Relaxed structures from a DFT study of rutile TiO2; (110) film at +3% biaxial strain

They can include metastable forms, forms that only their symmetry keeps from distorting, and reference structures, such as a clean host or a free molecule. Many lattices were held, and may come from another functional. Learned potentials proposed many of the starting structures, and made any amorphous part.

A crystal, started in the rutile structure (TiO2), loosely relaxed in PBEsol while clamped as a (110) film:
{"group": "Ima2", "cell": {"a": 6.393, "b": 6.691, "c": 12.109}, "sites": [["O", "4b", 0.25, 0.0514, 0.6343], ["O", "4b", 0.25, 0.0543, 0.879], ["O", "4b", 0.25, 0.0578, 0.3785], ["O", "4b", 0.25, 0.0608, 0.1274], ["O", "8c", 0.0557, 0.7456, 0.7545], ["O", "8c", 0.0558, 0.7451, 0.0044], ["Ti", "4b", 0.25, 0.2205, 0.9951], ["Ti", "4b", 0.25, 0.2452, 0.2453], ["Ti", "4b", 0.25, 0.7221, 0.8786], ["Ti", "4b", 0.25, 0.7259, 0.1287]]}

A crystal, started in the rutile structure (TiO2), loosely relaxed in PBEsol while clamped as a (110) film:
{"group": "Cm", "cell": {"a": 6.691, "b": 6.396, "c": 3.027, "beta": 90.0}, "sites": [["O", "2a", 0.1879, 0, 0.5055], ["O", "2a", 0.3026, 0.5, 0.4913], ["O", "4b", 0.0005, 0.3058, 0.9989], ["Ti", "2a", 0.0165, 0, 0.0304], ["Ti", "2a", 0.0271, 0.5, 0.499]]}

A crystal, started in the rutile structure (TiO2), relaxed in LDA while clamped as a (110) film:
{"group": "Ima2", "cell": {"a": 6.34, "b": 6.63, "c": 12.027}, "sites": [["O", "4b", 0.25, 0.0515, 0.8822], ["O", "4b", 0.25, 0.0542, 0.1271], ["O", "4b", 0.25, 0.0578, 0.6281], ["O", "4b", 0.25, 0.0589, 0.3768], ["O", "8c", 0.0555, 0.7464, 0.2534], ["O", "8c", 0.0556, 0.7457, 0.0034], ["Ti", "4b", 0.25, 0.2212, 0.2455], ["Ti", "4b", 0.25, 0.2499, 0.4953], ["Ti", "4b", 0.25, 0.7224, 0.1275], ["Ti", "4b", 0.25, 0.7309, 0.3775]]}
